Relaxed structures from a DFT study of Y on Ti's site in TiO2 (P42/mnm)

They can include metastable forms, forms that only their symmetry keeps from distorting, and reference structures, such as a clean host or a free molecule. Many lattices were held, and may come from another functional. Learned potentials proposed many of the starting structures, and made any amorphous part.

A supercell with the defect (96 O, 47 Ti and 1 Y atoms, charge -1), relaxed in r2SCAN:
144
Lattice="0 9.1924 8.8595 9.1924 0 -8.8595 0 9.1924 -8.8595" pbc="T T T"
O 7.796 7.793 -14.759
Ti 9.186 9.181 -14.754
O 8.28 5.506 -13.261
Ti 6.893 6.895 -13.277
O 5.508 8.282 -13.26
O 8.285 10.085 -13.3
O 7.792 7.79 -11.813
Ti 4.591 9.204 -11.809
Ti 9.184 9.184 -11.824
O 5.984 10.603 -11.814
O 7.806 12.378 -11.811
O 8.254 10.065 -10.364
O 8.281 14.698 -10.364
O 8.289 5.496 -10.328
Ti 6.894 6.896 -10.325
O 5.5 8.292 -10.329
O 3.701 10.086 -10.316
Ti 6.908 11.478 -10.339
O 5.505 12.895 -10.325
Ti 9.182 4.593 -8.856
O 5.996 5.997 -8.857
O 7.793 7.792 -8.857
Ti 4.609 9.193 -8.857
O 7.79 12.396 -8.872
Ti 9.167 13.829 -8.869
O 7.783 3.199 -8.846
O 3.206 7.782 -8.847
O 1.393 10.586 -8.838
O 6.006 10.588 -8.847
O 3.204 12.393 -8.838
O 8.281 0.89 -7.383
Ti 6.9 2.266 -7.383
O 5.445 3.658 -7.382
O 3.66 5.442 -7.383
O 8.289 5.497 -7.383
Ti 2.286 6.906 -7.382
Ti 6.898 6.895 -7.382
O 0.896 8.281 -7.383
O 5.502 8.291 -7.383
O 3.701 10.087 -7.383
O 8.342 10.128 -7.383
Ti 2.3 11.489 -7.383
Ti 6.89 11.52 -7.383
O 5.509 12.898 -7.382
O 8.258 14.723 -7.384
Ti 6.895 16.087 -7.381
O 5.999 1.392 -5.894
O 7.784 3.2 -5.919
Ti 4.59 4.586 -5.896
Ti 9.185 4.596 -5.909
O 1.394 6.002 -5.895
O 5.995 5.996 -5.908
O 3.205 7.782 -5.918
O 7.794 7.791 -5.907
Ti 4.608 9.192 -5.909
O 1.393 10.586 -5.928
O 6.005 10.588 -5.919
O 3.204 12.394 -5.927
O 7.79 12.396 -5.894
Ti 4.603 13.8 -5.895
Ti 9.165 13.826 -5.896
O 5.993 15.187 -5.9
O 3.258 3.256 -5.658
O 3.7 10.086 -4.45
Ti 2.298 11.49 -4.464
O 3.712 0.881 -4.415
Ti 6.884 2.316 -4.428
O 0.883 3.714 -4.413
O 5.536 3.723 -4.4
O 3.723 5.534 -4.401
O 8.29 5.496 -4.438
Ti 2.32 6.885 -4.427
Ti 6.892 6.893 -4.438
O 0.896 8.286 -4.439
O 5.498 8.292 -4.437
O 8.253 10.065 -4.402
Ti 6.906 11.476 -4.428
O 0.896 12.894 -4.449
O 5.504 12.895 -4.44
O 3.701 14.695 -4.44
Ti 2.294 2.298 -4.348
O 1.408 5.984 -2.956
O 5.996 5.998 -2.952
O 3.187 7.803 -2.95
O 7.791 7.789 -2.952
Ti 4.587 9.2 -2.956
O 1.389 10.582 -3.029
O 5.983 10.602 -2.953
O 3.208 12.398 -3.029
O 7.805 12.377 -2.955
Ti 0.008 13.785 -2.957
Ti 4.605 13.797 -2.965
O 1.409 15.177 -2.951
O 5.997 15.191 -2.954
O 3.188 16.996 -2.956
O 3.207 3.205 -2.876
Ti 0.003 4.59 -2.948
Ti 4.602 4.601 -2.938
Ti 9.181 9.182 -2.939
Ti 2.296 11.493 -1.559
O 0.895 3.701 -1.456
O 3.7 5.502 -1.466
Ti 2.275 6.901 -1.479
Ti 6.892 6.893 -1.486
O 0.873 8.254 -1.503
O 5.507 8.282 -1.505
O 3.711 10.074 -1.493
O 8.284 10.084 -1.465
Ti 6.882 11.502 -1.479
O 0.884 12.906 -1.493
O 5.537 12.916 -1.505
O 3.725 14.727 -1.504
Ti 2.323 16.078 -1.479
O 0.896 17.478 -1.466
Ti 2.296 2.297 -1.442
O 1.341 10.534 -0.241
O 3.259 12.448 -0.247
Ti 4.604 4.606 -0.007
O 1.392 6.005 0.012
O 5.993 5.995 -0.007
O 3.202 7.785 -0.011
O 7.796 7.793 -0.007
Ti 0.011 9.205 -0.008
Ti 4.622 9.152 -0.01
Ti 9.186 9.179 -0.008
O 5.999 10.584 -0.013
Ti 4.592 13.777 -0.008
O 1.395 15.194 -0.012
O 0.896 3.701 1.477
O 3.701 5.506 1.476
Ti 2.311 6.882 1.477
O 0.935 8.343 1.478
O 5.531 8.257 1.476
O 3.811 9.975 1.476
Y 2.304 11.496 1.477
O 0.785 13.004 1.476
O 1.392 6.005 2.942
O 3.203 7.786 2.965
Ti 0.007 9.203 2.963
Ti 4.625 9.155 2.963
O 1.339 10.534 3.195
Ti 2.278 6.906 4.433
O 0.874 8.256 4.458
O 1.388 10.582 5.983
